Relaxed structures from a DFT study of these cases:
- a single Ru adatom on α-cristobalite SiO2(101) with 4.9 single silanols per nm²
- a 2-atom Ru cluster on α-cristobalite SiO2(101) with 4.9 single silanols per nm²
- a 3-atom Ru cluster on α-cristobalite SiO2(101) with 4.9 single silanols per nm²
- a 4-atom Ru cluster on α-cristobalite SiO2(101) with 4.9 single silanols per nm²
- a 5-atom Ru cluster on α-cristobalite SiO2(101) with 4.9 single silanols per nm²
- a 6-atom Ru cluster on α-cristobalite SiO2(101) with 4.9 single silanols per nm²

They can include metastable forms and reference structures, such as a clean host or a free molecule. Learned potentials proposed many of the starting structures, and made any amorphous part.

A slab (H16O64Ru4Si32), relaxed in r2SCAN+rVV10 with the first 40 atoms held:
116
Lattice="12.8567 0 0 -2.0524 12.6918 0 0 0 26.8" pbc="T T F"
H 7.08 2.814 2
H 3.353 5.987 2
H -0.375 9.16 2
H 8.755 12.333 2
H 1.73 0.184 2.474
H 10.859 3.357 2.474
H 7.132 6.53 2.474
H 3.405 9.703 2.474
O 5.86 1.102 3.332
O 2.133 4.275 3.332
O 11.262 7.448 3.332
O 7.535 10.621 3.332
Si 6.589 2.542 3.355
Si 2.862 5.715 3.355
Si -0.866 8.888 3.355
Si 8.264 12.061 3.355
Si 2.254 0.294 3.843
O 9.267 0.518 3.774
Si 11.383 3.467 3.843
O 5.539 3.691 3.774
Si 7.656 6.64 3.843
O 1.812 6.864 3.774
Si 3.929 9.813 3.843
O 10.941 10.037 3.774
O 0 2.816 3.898
O 9.129 5.989 3.898
O 5.402 9.162 3.898
O 1.675 12.335 3.898
Si 5.232 0.017 4.345
O 2.383 1.84 4.29
Si 1.505 3.19 4.345
O 11.512 5.013 4.29
Si 10.634 6.363 4.345
O 7.785 8.186 4.29
Si 6.907 9.536 4.345
O 4.058 11.359 4.29
O 7.806 2.578 4.414
O 4.078 5.75 4.414
O 0.351 8.923 4.414
O 9.48 12.096 4.414
Si 9.101 1.716 4.847
Si 5.378 4.891 4.847
O 10.406 2.671 4.867
O 6.682 5.844 4.866
Si 1.646 8.064 4.853
O 2.951 9.016 4.863
Si 10.782 11.24 4.854
O -0.775 12.199 4.862
O 5.259 0.657 5.828
O 1.542 3.821 5.83
O 10.633 7.016 5.821
O 6.968 10.186 5.816
O 8.865 1.125 6.33
O 5.206 4.286 6.341
O 1.417 7.487 6.345
O 10.618 10.686 6.361
O 5.439 8.586 7.2
Si 4.634 0.428 7.294
O 0.089 2.208 7.298
Si 0.9 3.608 7.29
O 9.273 5.367 7.321
Si 10.015 6.812 7.294
Si 6.293 9.956 7.259
O 1.775 11.718 7.291
O 3.655 1.669 7.648
O -0.106 4.824 7.616
O 5.299 11.193 7.564
O 8.983 7.99 7.658
Si 9.406 1.31 7.841
Si 5.722 4.596 7.841
Si 1.953 7.688 7.862
Si -1.761 10.895 7.897
O 10.879 0.675 7.981
O 3.42 7.039 8.008
O 7.178 3.946 8.111
O 5.826 6.174 8.108
O -0.288 10.285 8.141
O 9.555 2.884 8.192
O 2.087 9.255 8.224
Si 4.938 7.518 8.31
O -1.643 12.463 8.297
O 5.804 0.45 8.412
Si 12.387 1.119 8.354
O 2.079 3.63 8.402
Si 8.738 4.255 8.353
O 11.216 6.843 8.372
O 7.432 9.941 8.402
Si 1.264 10.635 8.395
Si 3.404 2.791 8.78
Si -0.354 5.952 8.754
Si 8.773 9.123 8.817
O 10.033 10.141 8.838
Si 5.065 12.258 8.757
O 8.388 0.57 8.856
O 4.665 3.853 8.859
O 0.938 6.916 8.865
O 5.129 8.266 9.73
O 12.49 1.85 9.809
O 8.976 4.795 9.901
O 1.499 11.259 9.879
O 4.731 11.489 10.148
H 9.899 4.949 10.172
O -0.775 5.219 10.151
H 2.403 11.205 10.216
O 3.197 2.174 10.257
O 8.676 8.502 10.295
H 5.088 10.598 10.259
H -0.338 4.386 10.361
H 3.576 1.316 10.465
H 7.974 7.861 10.532
H 12.57 1.296 10.588
H 5.052 7.732 10.566
Ru 5.145 4.916 10.928
Ru 7.283 5.438 11.218
Ru 4.54 6.386 12.56
Ru 6.665 6.902 12.846

A slab (H16O64Ru4Si32, net moment 4 μB), relaxed in r2SCAN+rVV10 with the first 40 atoms held:
116
Lattice="12.8567 0 0 -2.0524 12.6918 0 0 0 26.8" pbc="T T F"
H 7.08 2.814 2
H 3.353 5.987 2
H -0.375 9.16 2
H 8.755 12.333 2
H 1.73 0.184 2.474
H 10.859 3.357 2.474
H 7.132 6.53 2.474
H 3.405 9.703 2.474
O 5.86 1.102 3.332
O 2.133 4.275 3.332
O 11.262 7.448 3.332
O 7.535 10.621 3.332
Si 6.589 2.542 3.355
Si 2.862 5.715 3.355
Si -0.866 8.888 3.355
Si 8.264 12.061 3.355
Si 2.254 0.294 3.843
O 9.267 0.518 3.774
Si 11.383 3.467 3.843
O 5.539 3.691 3.774
Si 7.656 6.64 3.843
O 1.812 6.864 3.774
Si 3.929 9.813 3.843
O 10.941 10.037 3.774
O 0 2.816 3.898
O 9.129 5.989 3.898
O 5.402 9.162 3.898
O 1.675 12.335 3.898
Si 5.232 0.017 4.345
O 2.383 1.84 4.29
Si 1.505 3.19 4.345
O 11.512 5.013 4.29
Si 10.634 6.363 4.345
O 7.785 8.186 4.29
Si 6.907 9.536 4.345
O 4.058 11.359 4.29
O 7.806 2.578 4.414
O 4.078 5.75 4.414
O 0.351 8.923 4.414
O 9.48 12.096 4.414
Si 5.369 4.891 4.849
Si 1.655 8.068 4.843
Si 10.781 11.235 4.843
Si 9.107 1.717 4.858
O 10.406 2.678 4.865
O 6.683 5.836 4.868
O 2.954 9.027 4.859
O -0.78 12.198 4.863
O 5.286 0.69 5.806
O 1.458 3.828 5.834
O 10.673 6.966 5.843
O 6.944 10.165 5.833
O 5.087 4.329 6.337
O 1.491 7.488 6.331
O 10.613 10.593 6.315
O 8.957 1.134 6.36
Si 4.604 0.443 7.24
O 1.735 11.743 7.176
Si 0.869 3.699 7.334
Si 10.056 6.788 7.318
O 5.559 8.467 7.265
Si 6.307 9.902 7.288
O 0.042 2.302 7.429
O 9.218 5.398 7.376
O 3.595 1.653 7.576
O 9.04 8.02 7.598
O 5.273 11.093 7.637
O -0.076 4.933 7.736
Si 5.651 4.477 7.843
Si 2.01 7.769 7.839
Si -1.718 10.87 7.818
Si 9.406 1.343 7.907
O 7.12 3.809 7.877
O -1.608 12.463 8.044
O 3.456 7.088 8.076
O 2.2 9.35 8.127
O -0.253 10.259 8.091
O 10.883 0.741 8.188
O 9.492 2.918 8.262
Si 8.601 4.25 8.32
O 5.822 6.027 8.272
Si 1.293 10.669 8.311
O 5.76 0.416 8.369
Si 12.44 1.087 8.376
O 2.104 3.682 8.374
Si 5 7.418 8.373
O 7.47 9.927 8.42
O 11.183 6.828 8.462
Si 3.361 2.752 8.742
Si 5.022 12.245 8.749
O 8.35 0.542 8.829
O 0.924 7.149 8.828
Si 8.84 9.136 8.751
O 10.086 10.166 8.829
O 4.678 3.687 8.866
Si -0.285 6.072 8.901
O 1.508 11.334 9.782
O 8.496 4.827 9.868
O 5.185 8.078 9.851
O -0.103 1.432 9.961
H 8.838 5.717 10.026
O 2.929 1.995 10.121
H 2.407 11.283 10.137
H 0.816 1.693 10.162
O 8.634 8.386 10.187
O 4.638 11.566 10.178
H 3.344 1.147 10.317
H 6.013 7.901 10.308
O -0.339 5.555 10.392
H 5.096 10.761 10.434
H 9.342 8.451 10.833
H 9.621 1.958 11.22
Ru 11.357 2.138 11.564
Ru 9.385 3.679 11.645
Ru 11.579 4.429 11.663
Ru 10.496 3.019 13.566

A slab (H16O64Ru4Si32), relaxed in PBEsol with the first 40 atoms held:
116
Lattice="12.8567 0 0 -2.0524 12.6918 0 0 0 26.8" pbc="T T F"
H 7.08 2.814 2
H 3.353 5.987 2
H -0.375 9.16 2
H 8.755 12.333 2
H 1.73 0.184 2.474
H 10.859 3.357 2.474
H 7.132 6.53 2.474
H 3.405 9.703 2.474
O 5.86 1.102 3.332
O 2.133 4.275 3.332
O 11.262 7.448 3.332
O 7.535 10.621 3.332
Si 6.589 2.542 3.355
Si 2.862 5.715 3.355
Si -0.866 8.888 3.355
Si 8.264 12.061 3.355
Si 2.254 0.294 3.843
O 9.267 0.518 3.774
Si 11.383 3.467 3.843
O 5.539 3.691 3.774
Si 7.656 6.64 3.843
O 1.812 6.864 3.774
Si 3.929 9.813 3.843
O 10.941 10.037 3.774
O 0 2.816 3.898
O 9.129 5.989 3.898
O 5.402 9.162 3.898
O 1.675 12.335 3.898
Si 5.232 0.017 4.345
O 2.383 1.84 4.29
Si 1.505 3.19 4.345
O 11.512 5.013 4.29
Si 10.634 6.363 4.345
O 7.785 8.186 4.29
Si 6.907 9.536 4.345
O 4.058 11.359 4.29
O 7.806 2.578 4.414
O 4.078 5.75 4.414
O 0.351 8.923 4.414
O 9.48 12.096 4.414
Si 1.649 8.065 4.839
Si 9.108 1.717 4.874
O 10.416 2.67 4.882
Si 5.378 4.893 4.871
O 6.687 5.848 4.881
O 2.958 9.023 4.883
Si 10.785 11.241 4.858
O -0.761 12.191 4.883
O 1.465 3.856 5.833
O 10.72 6.995 5.827
O 5.239 0.611 5.856
O 6.981 10.106 5.874
O 1.372 7.43 6.286
O 8.922 1.153 6.392
O 5.18 4.345 6.389
O 10.595 10.691 6.377
O 9.349 5.208 7.198
O 0.261 2.043 7.255
Si 0.912 3.542 7.331
Si 10.117 6.635 7.28
Si 4.719 0.34 7.362
O 5.636 8.394 7.363
Si 6.416 9.809 7.364
O 1.998 11.557 7.466
O 9.043 7.821 7.615
O 5.4 11.011 7.747
O 3.64 1.466 7.779
O 3.487 6.871 7.785
Si 1.984 7.484 7.777
Si 9.47 1.31 7.923
Si 5.729 4.482 7.919
O -0.169 4.574 7.922
Si -1.68 10.841 7.884
O 7.217 3.869 8.034
O -0.198 10.205 8.008
O 10.964 0.7 8.071
O 2.166 9.047 8.224
O 5.961 0.442 8.398
Si 12.499 1.076 8.402
O 9.562 2.853 8.395
O 2.173 3.575 8.354
Si 8.746 4.259 8.386
O 5.826 6.015 8.447
O 11.266 6.697 8.412
Si 4.911 7.354 8.377
Si 1.346 10.415 8.407
O -1.581 12.369 8.401
O 7.59 9.779 8.509
O 1.054 6.626 8.731
Si 3.432 2.697 8.825
Si 8.954 8.938 8.776
Si 5.155 12.193 8.832
O 8.517 0.451 8.926
O 4.763 3.615 8.897
O 10.206 9.973 8.861
Si -0.351 5.788 9.073
O 8.892 5.029 9.818
O 4.782 8.097 9.832
O -0.24 1.812 9.869
O 1.462 10.884 10.018
H 0.668 1.856 10.233
H 11.784 3.701 10.171
O 11.474 4.638 10.187
H 9.833 4.886 10.152
O 2.984 2.148 10.303
H 8.787 7.25 10.271
O 9.08 8.19 10.251
H 2.384 11.093 10.294
O 4.684 11.524 10.257
H 3.989 7.859 10.356
H 5.067 10.649 10.45
Ru 11.461 8.177 10.748
H 3.624 1.644 10.828
Ru 0.495 9.232 11.26
Ru -0.456 6.209 11.37
Ru 1.385 7.352 11.973

A slab (H16O64Ru4Si32), relaxed in rev-vdW-DF2 with the first 40 atoms held:
116
Lattice="12.8567 0 0 -2.0524 12.6918 0 0 0 26.8" pbc="T T F"
H 7.08 2.814 2
H 3.353 5.987 2
H -0.375 9.16 2
H 8.755 12.333 2
H 1.73 0.184 2.474
H 10.859 3.357 2.474
H 7.132 6.53 2.474
H 3.405 9.703 2.474
O 5.86 1.102 3.332
O 2.133 4.275 3.332
O 11.262 7.448 3.332
O 7.535 10.621 3.332
Si 6.589 2.542 3.355
Si 2.862 5.715 3.355
Si -0.866 8.888 3.355
Si 8.264 12.061 3.355
Si 2.254 0.294 3.843
O 9.267 0.518 3.774
Si 11.383 3.467 3.843
O 5.539 3.691 3.774
Si 7.656 6.64 3.843
O 1.812 6.864 3.774
Si 3.929 9.813 3.843
O 10.941 10.037 3.774
O 0 2.816 3.898
O 9.129 5.989 3.898
O 5.402 9.162 3.898
O 1.675 12.335 3.898
Si 5.232 0.017 4.345
O 2.383 1.84 4.29
Si 1.505 3.19 4.345
O 11.512 5.013 4.29
Si 10.634 6.363 4.345
O 7.785 8.186 4.29
Si 6.907 9.536 4.345
O 4.058 11.359 4.29
O 7.806 2.578 4.414
O 4.078 5.75 4.414
O 0.351 8.923 4.414
O 9.48 12.096 4.414
Si 9.106 1.716 4.879
O 10.416 2.674 4.892
Si 5.374 4.889 4.875
O 6.689 5.844 4.892
Si 1.647 8.06 4.857
O 2.961 9.017 4.893
Si 10.784 11.239 4.864
O -0.761 12.194 4.891
O 5.252 0.655 5.841
O 1.535 3.861 5.822
O 10.668 6.973 5.851
O 6.963 10.116 5.873
O 1.369 7.442 6.324
O 8.914 1.152 6.399
O 5.138 4.318 6.379
O 10.588 10.682 6.377
O 0.164 2.068 7.174
Si 4.668 0.348 7.32
Si 0.88 3.532 7.264
O 9.215 5.274 7.284
Si 10.052 6.674 7.32
O 1.961 11.55 7.329
O 5.624 8.387 7.368
Si 6.374 9.827 7.361
O 3.568 1.47 7.723
O -0.225 4.636 7.678
O 9.048 7.899 7.698
O 5.328 11.023 7.716
O 3.469 6.879 7.846
Si 1.981 7.525 7.825
Si 9.445 1.302 7.939
Si 5.675 4.44 7.915
Si -1.683 10.873 7.885
O 7.149 3.767 8.02
O -0.208 10.217 8.014
O 10.94 0.692 8.107
O 2.153 9.084 8.272
O -1.54 12.425 8.341
O 5.878 0.436 8.404
Si 12.486 1.096 8.371
O 9.541 2.859 8.414
O 2.061 3.554 8.382
Si 8.659 4.227 8.4
O 5.823 5.979 8.423
O 11.215 6.648 8.449
Si 4.923 7.342 8.405
Si 1.34 10.475 8.389
O 7.535 9.848 8.515
Si 3.346 2.668 8.812
O 1.034 6.654 8.793
Si 8.919 9.048 8.84
Si 5.091 12.195 8.821
O 8.455 0.459 8.922
O 4.667 3.61 8.889
Si -0.328 5.78 8.861
O 10.144 10.11 8.878
O -0.189 1.87 9.816
O 8.761 5.013 9.839
O 4.84 8.072 9.867
O 1.524 11.132 9.921
H 0.701 1.784 10.218
H -0.484 3.91 10.221
H 2.466 11.237 10.197
O 2.91 2.058 10.272
O -0.545 4.895 10.257
O 4.626 11.528 10.251
H 4.061 7.856 10.431
O 9.006 8.394 10.351
H 8.677 7.484 10.469
H 5.033 10.679 10.499
H 8.907 4.492 10.644
H 3.461 1.375 10.685
Ru -1.354 8.461 11.048
Ru 0.522 9.615 11.396
Ru -0.298 6.574 11.713
Ru 1.525 7.764 12.167

A slab (H16O64Ru4Si32), relaxed in PBEsol with the first 40 atoms held:
116
Lattice="12.8567 0 0 -2.0524 12.6918 0 0 0 26.8" pbc="T T F"
H 7.08 2.814 2
H 3.353 5.987 2
H -0.375 9.16 2
H 8.755 12.333 2
H 1.73 0.184 2.474
H 10.859 3.357 2.474
H 7.132 6.53 2.474
H 3.405 9.703 2.474
O 5.86 1.102 3.332
O 2.133 4.275 3.332
O 11.262 7.448 3.332
O 7.535 10.621 3.332
Si 6.589 2.542 3.355
Si 2.862 5.715 3.355
Si -0.866 8.888 3.355
Si 8.264 12.061 3.355
Si 2.254 0.294 3.843
O 9.267 0.518 3.774
Si 11.383 3.467 3.843
O 5.539 3.691 3.774
Si 7.656 6.64 3.843
O 1.812 6.864 3.774
Si 3.929 9.813 3.843
O 10.941 10.037 3.774
O 0 2.816 3.898
O 9.129 5.989 3.898
O 5.402 9.162 3.898
O 1.675 12.335 3.898
Si 5.232 0.017 4.345
O 2.383 1.84 4.29
Si 1.505 3.19 4.345
O 11.512 5.013 4.29
Si 10.634 6.363 4.345
O 7.785 8.186 4.29
Si 6.907 9.536 4.345
O 4.058 11.359 4.29
O 7.806 2.578 4.414
O 4.078 5.75 4.414
O 0.351 8.923 4.414
O 9.48 12.096 4.414
Si 9.111 1.72 4.868
O 10.414 2.683 4.877
Si 5.38 4.887 4.866
O 6.683 5.851 4.881
Si 1.651 8.062 4.865
O 2.961 9.015 4.883
Si 10.777 11.235 4.867
O -0.771 12.19 4.88
O 5.291 0.654 5.831
O 1.528 3.828 5.838
O 10.674 7.021 5.825
O 6.891 10.187 5.831
O 8.959 1.176 6.388
O 5.191 4.304 6.371
O 1.461 7.477 6.378
O 10.533 10.664 6.368
O 9.185 5.386 7.245
O 1.648 11.795 7.245
Si 4.593 0.457 7.276
O 0.069 2.212 7.321
Si 0.889 3.612 7.307
Si 9.985 6.798 7.265
Si 6.25 10.024 7.307
O 5.465 8.594 7.356
O 3.614 1.725 7.538
O -0.085 4.879 7.634
O 8.966 8.013 7.582
O 5.245 11.236 7.653
Si 9.411 1.421 7.937
Si 5.666 4.529 7.912
Si 1.951 7.803 7.896
Si 11.04 10.863 7.904
O 2.076 9.388 8.146
O -0.347 10.212 8.075
O 10.872 0.797 8.249
O 7.147 3.94 8.184
O 5.787 6.115 8.235
O 3.399 7.136 8.193
O 9.558 2.999 8.299
O -1.677 12.433 8.279
O 5.715 0.455 8.444
O 2.05 3.656 8.441
Si 8.691 4.357 8.413
O 11.15 6.831 8.404
Si 4.96 7.483 8.414
O 7.45 10.048 8.396
Si 1.167 10.725 8.376
Si 12.437 1.143 8.464
Si 3.364 2.751 8.769
Si -0.382 5.98 8.779
Si 8.718 9.112 8.758
Si 5.025 12.341 8.849
O 8.319 0.698 8.877
O 4.626 3.773 8.905
O 0.88 7.049 8.926
O 10.02 10.071 8.903
O 1.362 11.487 9.798
O -0.111 1.78 9.936
O 8.913 5.093 9.864
O 5.236 8.02 9.964
O 2.995 1.929 10.133
O 8.252 8.323 10.126
H 3.318 1.003 10.191
H 0.836 1.754 10.195
H 9.818 5.014 10.227
O -0.724 5.305 10.226
H 8.594 7.414 10.238
H 6.186 8.168 10.205
O 4.95 11.7 10.325
H -0.25 4.492 10.476
H 1.348 10.906 10.627
H 4.221 11.067 10.584
Ru 1.417 8.103 10.962
Ru 3.557 8.717 11.221
Ru 0.832 9.518 12.542
Ru 2.956 10.126 12.796

A slab (H16O64Ru4Si32), relaxed in rev-vdW-DF2 with the first 40 atoms held:
116
Lattice="12.8567 0 0 -2.0524 12.6918 0 0 0 26.8" pbc="T T F"
H 7.08 2.814 2
H 3.353 5.987 2
H -0.375 9.16 2
H 8.755 12.333 2
H 1.73 0.184 2.474
H 10.859 3.357 2.474
H 7.132 6.53 2.474
H 3.405 9.703 2.474
O 5.86 1.102 3.332
O 2.133 4.275 3.332
O 11.262 7.448 3.332
O 7.535 10.621 3.332
Si 6.589 2.542 3.355
Si 2.862 5.715 3.355
Si -0.866 8.888 3.355
Si 8.264 12.061 3.355
Si 2.254 0.294 3.843
O 9.267 0.518 3.774
Si 11.383 3.467 3.843
O 5.539 3.691 3.774
Si 7.656 6.64 3.843
O 1.812 6.864 3.774
Si 3.929 9.813 3.843
O 10.941 10.037 3.774
O 0 2.816 3.898
O 9.129 5.989 3.898
O 5.402 9.162 3.898
O 1.675 12.335 3.898
Si 5.232 0.017 4.345
O 2.383 1.84 4.29
Si 1.505 3.19 4.345
O 11.512 5.013 4.29
Si 10.634 6.363 4.345
O 7.785 8.186 4.29
Si 6.907 9.536 4.345
O 4.058 11.359 4.29
O 7.806 2.578 4.414
O 4.078 5.75 4.414
O 0.351 8.923 4.414
O 9.48 12.096 4.414
Si 9.109 1.717 4.871
O 10.415 2.681 4.888
Si 5.378 4.886 4.87
O 6.686 5.85 4.891
Si 1.65 8.06 4.868
O 2.962 9.016 4.893
Si 10.776 11.233 4.873
O -0.769 12.19 4.89
O 5.284 0.666 5.833
O 1.534 3.835 5.839
O 10.67 7.024 5.829
O 6.894 10.196 5.832
O 8.935 1.145 6.38
O 5.175 4.288 6.37
O 1.456 7.445 6.371
O 10.528 10.648 6.37
O 1.688 11.761 7.249
Si 4.599 0.451 7.286
O 0.101 2.179 7.312
Si 0.891 3.602 7.306
O 9.207 5.363 7.256
Si 9.989 6.789 7.276
O 5.489 8.567 7.347
Si 6.257 10.012 7.311
O 3.596 1.7 7.578
O -0.117 4.843 7.636
O 8.957 7.995 7.609
O 5.229 11.208 7.669
Si 9.432 1.373 7.92
Si 5.694 4.5 7.902
Si 1.976 7.746 7.885
Si 11.074 10.832 7.899
O -0.313 10.159 8.033
O 7.171 3.87 8.124
O 10.898 0.722 8.173
O 5.849 6.088 8.23
O 3.43 7.071 8.156
O 2.122 9.332 8.152
O 9.604 2.954 8.278
O -1.617 12.404 8.278
Si 12.453 1.097 8.438
O 2.051 3.663 8.447
Si 8.71 4.301 8.397
O 11.16 6.827 8.416
Si 4.987 7.443 8.399
O 7.461 10.046 8.404
Si 1.202 10.669 8.359
O 5.73 0.461 8.451
Si 3.368 2.761 8.792
Si -0.38 5.957 8.785
Si 8.732 9.113 8.778
O 8.35 0.661 8.886
O 4.648 3.766 8.908
O 0.908 6.997 8.918
O 10.051 10.055 8.909
Si 5.031 12.329 8.86
O 1.384 11.402 9.801
O -0.174 1.74 9.927
O 8.884 5.004 9.873
O 5.213 7.991 9.957
O 3.006 1.983 10.187
O -0.706 5.293 10.244
H 6.149 8.134 10.233
O 8.281 8.356 10.171
H 3.395 1.098 10.323
H 0.745 1.697 10.259
H 9.755 4.887 10.294
H 8.667 7.478 10.345
O 4.947 11.694 10.344
H -0.209 4.501 10.516
H 1.351 10.82 10.614
H 4.206 11.093 10.612
Ru 1.363 8.009 11.043
Ru 3.521 8.643 11.299
Ru 0.764 9.399 12.656
Ru 2.91 10.031 12.907

A slab (H16O64Ru5Si32), relaxed in r2SCAN+rVV10 with the first 40 atoms held:
117
Lattice="12.8567 0 0 -2.0524 12.6918 0 0 0 26.8" pbc="T T F"
H 7.08 2.814 2
H 3.353 5.987 2
H -0.375 9.16 2
H 8.755 12.333 2
H 1.73 0.184 2.474
H 10.859 3.357 2.474
H 7.132 6.53 2.474
H 3.405 9.703 2.474
O 5.86 1.102 3.332
O 2.133 4.275 3.332
O 11.262 7.448 3.332
O 7.535 10.621 3.332
Si 6.589 2.542 3.355
Si 2.862 5.715 3.355
Si -0.866 8.888 3.355
Si 8.264 12.061 3.355
Si 2.254 0.294 3.843
O 9.267 0.518 3.774
Si 11.383 3.467 3.843
O 5.539 3.691 3.774
Si 7.656 6.64 3.843
O 1.812 6.864 3.774
Si 3.929 9.813 3.843
O 10.941 10.037 3.774
O 0 2.816 3.898
O 9.129 5.989 3.898
O 5.402 9.162 3.898
O 1.675 12.335 3.898
Si 5.232 0.017 4.345
O 2.383 1.84 4.29
Si 1.505 3.19 4.345
O 11.512 5.013 4.29
Si 10.634 6.363 4.345
O 7.785 8.186 4.29
Si 6.907 9.536 4.345
O 4.058 11.359 4.29
O 7.806 2.578 4.414
O 4.078 5.75 4.414
O 0.351 8.923 4.414
O 9.48 12.096 4.414
Si 9.103 1.718 4.846
Si 5.381 4.893 4.846
Si 10.776 11.237 4.848
O 10.408 2.671 4.866
O 6.68 5.851 4.863
Si 1.647 8.065 4.855
O 2.952 9.018 4.865
O -0.774 12.191 4.866
O 5.241 0.625 5.846
O 1.537 3.804 5.839
O 10.657 7.032 5.812
O 6.966 10.167 5.828
O 8.887 1.127 6.331
O 5.221 4.293 6.334
O 10.554 10.656 6.335
O 1.434 7.503 6.356
O 9.327 5.321 7.248
Si 4.651 0.37 7.326
O 0.136 2.131 7.297
Si 0.911 3.55 7.303
Si 10.042 6.774 7.278
O 5.421 8.594 7.252
Si 6.317 9.942 7.282
O 1.807 11.652 7.336
O 5.342 11.184 7.612
O 3.622 1.562 7.711
O -0.105 4.748 7.66
O 8.987 7.924 7.667
Si 9.452 1.319 7.833
Si 5.782 4.575 7.831
Si 1.962 7.655 7.881
Si 11.082 10.815 7.854
O 10.904 0.629 7.971
O 7.244 3.918 8.009
O 3.436 7.017 8.012
O -0.302 10.16 7.982
O 5.886 6.163 8.08
O 9.633 2.882 8.19
Si 12.422 1.041 8.345
Si 8.786 4.244 8.323
Si 4.956 7.457 8.302
O 2.075 9.207 8.329
O -1.621 12.373 8.272
O 5.835 0.411 8.424
O 2.092 3.556 8.412
O 11.238 6.798 8.361
O 7.447 9.866 8.429
Si 1.208 10.572 8.379
Si 3.448 2.765 8.768
O 4.702 3.803 8.772
Si -0.343 5.905 8.772
Si 8.791 9.042 8.838
O 10.051 10.063 8.834
Si 5.128 12.277 8.779
O 8.424 0.613 8.857
O 0.959 6.854 8.861
O 12.555 1.747 9.806
O 9.033 4.857 9.833
O 5.156 8.072 9.818
O 1.306 11.285 9.841
H 5.233 9.026 9.969
H 9.949 5.035 10.109
O -0.774 5.248 10.196
O 4.982 11.425 10.156
O 3.472 2.289 10.324
O 8.703 8.428 10.315
H 12.311 1.24 10.583
H 3.312 1.377 10.58
H -0.235 4.539 10.56
H 8.051 7.752 10.595
H 1.204 10.73 10.618
Ru 5.094 4.082 11.042
H 4.939 11.896 10.992
Ru 7.349 5.024 11.297
Ru 5.594 6.469 11.344
Ru 6.496 3.946 13.079
Ru 4.764 5.356 13.124

A slab (H16O64Ru5Si32), relaxed in r2SCAN+rVV10 with the first 40 atoms held:
117
Lattice="12.8567 0 0 -2.0524 12.6918 0 0 0 26.8" pbc="T T F"
H 7.08 2.814 2
H 3.353 5.987 2
H -0.375 9.16 2
H 8.755 12.333 2
H 1.73 0.184 2.474
H 10.859 3.357 2.474
H 7.132 6.53 2.474
H 3.405 9.703 2.474
O 5.86 1.102 3.332
O 2.133 4.275 3.332
O 11.262 7.448 3.332
O 7.535 10.621 3.332
Si 6.589 2.542 3.355
Si 2.862 5.715 3.355
Si -0.866 8.888 3.355
Si 8.264 12.061 3.355
Si 2.254 0.294 3.843
O 9.267 0.518 3.774
Si 11.383 3.467 3.843
O 5.539 3.691 3.774
Si 7.656 6.64 3.843
O 1.812 6.864 3.774
Si 3.929 9.813 3.843
O 10.941 10.037 3.774
O 0 2.816 3.898
O 9.129 5.989 3.898
O 5.402 9.162 3.898
O 1.675 12.335 3.898
Si 5.232 0.017 4.345
O 2.383 1.84 4.29
Si 1.505 3.19 4.345
O 11.512 5.013 4.29
Si 10.634 6.363 4.345
O 7.785 8.186 4.29
Si 6.907 9.536 4.345
O 4.058 11.359 4.29
O 7.806 2.578 4.414
O 4.078 5.75 4.414
O 0.351 8.923 4.414
O 9.48 12.096 4.414
Si 10.78 11.239 4.839
Si 9.102 1.717 4.854
O 10.406 2.672 4.863
Si 5.378 4.892 4.852
O 6.68 5.849 4.863
Si 1.65 8.063 4.85
O 2.951 9.022 4.865
O -0.773 12.19 4.867
O 5.236 0.672 5.82
O 1.557 3.834 5.821
O 10.636 6.995 5.834
O 6.946 10.178 5.824
O 8.897 1.127 6.344
O 5.191 4.322 6.348
O 1.451 7.49 6.348
O 10.599 10.623 6.326
O 0.023 2.273 7.248
O 5.498 8.528 7.248
Si 4.617 0.474 7.292
Si 0.895 3.634 7.275
Si 10.038 6.783 7.318
Si 6.29 9.937 7.273
O 1.799 11.731 7.311
O 9.259 5.369 7.359
O -0.076 4.884 7.584
O 5.277 11.146 7.611
O 3.592 1.658 7.655
O 9.046 8.016 7.672
Si -1.721 10.941 7.811
Si 9.425 1.326 7.865
Si 5.708 4.526 7.871
Si 1.984 7.688 7.864
O 10.897 0.685 8.034
O 3.454 7.06 8.045
O 7.172 3.883 8.062
O -0.278 10.265 8.073
O -1.59 12.517 8.069
O 9.555 2.892 8.225
O 5.854 6.096 8.241
O 2.124 9.266 8.212
Si 12.419 1.155 8.322
Si 1.269 10.616 8.339
O 5.815 0.485 8.372
O 2.045 3.609 8.408
Si 8.704 4.256 8.41
O 11.234 6.842 8.403
Si 4.988 7.45 8.35
O 7.456 9.947 8.397
Si 5.049 12.279 8.75
O 8.401 0.543 8.85
Si 3.385 2.789 8.815
O 4.652 3.793 8.839
Si -0.318 5.959 8.77
Si 8.8 9.147 8.795
O 10.051 10.237 8.831
O 0.956 6.957 8.869
O -0.179 1.808 9.781
O 5.152 8.128 9.824
O 8.798 4.811 9.924
O 1.448 11.197 9.886
O -0.654 5.215 10.171
H 2.365 11.345 10.18
O 4.631 11.559 10.153
O 3.283 2.153 10.29
H -0.258 4.351 10.331
H 9.668 5.031 10.275
O 8.663 8.54 10.281
H 5.863 7.799 10.38
H 5.063 10.727 10.372
H 2.526 1.605 10.55
H -0.16 1.185 10.55
Ru 10.483 11.071 10.889
H 9.255 8.936 10.962
Ru -0.186 11.569 11.352
Ru 9.815 12.524 12.495
Ru 1.186 0.333 12.928
Ru -1.582 10.694 13.149
